Relaxed crystal structures

MnPd5Pt3 (P31m), relaxed in r2SCAN:
{"group": "P31m", "cell": {"a": 4.781, "c": 6.814}, "sites": [["Mn", "1a", 0, 0, 0], ["Pd", "2b", "1/3", "2/3", 0.0014], ["Pd", "3c", 0.331, 0, 0.3282], ["Pt", "3c", 0.6687, 0, 0.6693]]}

MnPd3Au5 (Imm2), relaxed in r2SCAN:
{"group": "Imm2", "cell": {"a": 4.064, "b": 8.508, "c": 8.506}, "sites": [["Mn", "2a", 0, 0, 0], ["Pd", "4d", 0, 0.3299, -0.0054], ["Pd", "2a", 0, 0, 0.3253], ["Au", "2a", 0, 0, 0.6572], ["Au", "4d", 0, 0.3332, 0.3318], ["Au", "4d", 0, 0.336, 0.662]]}
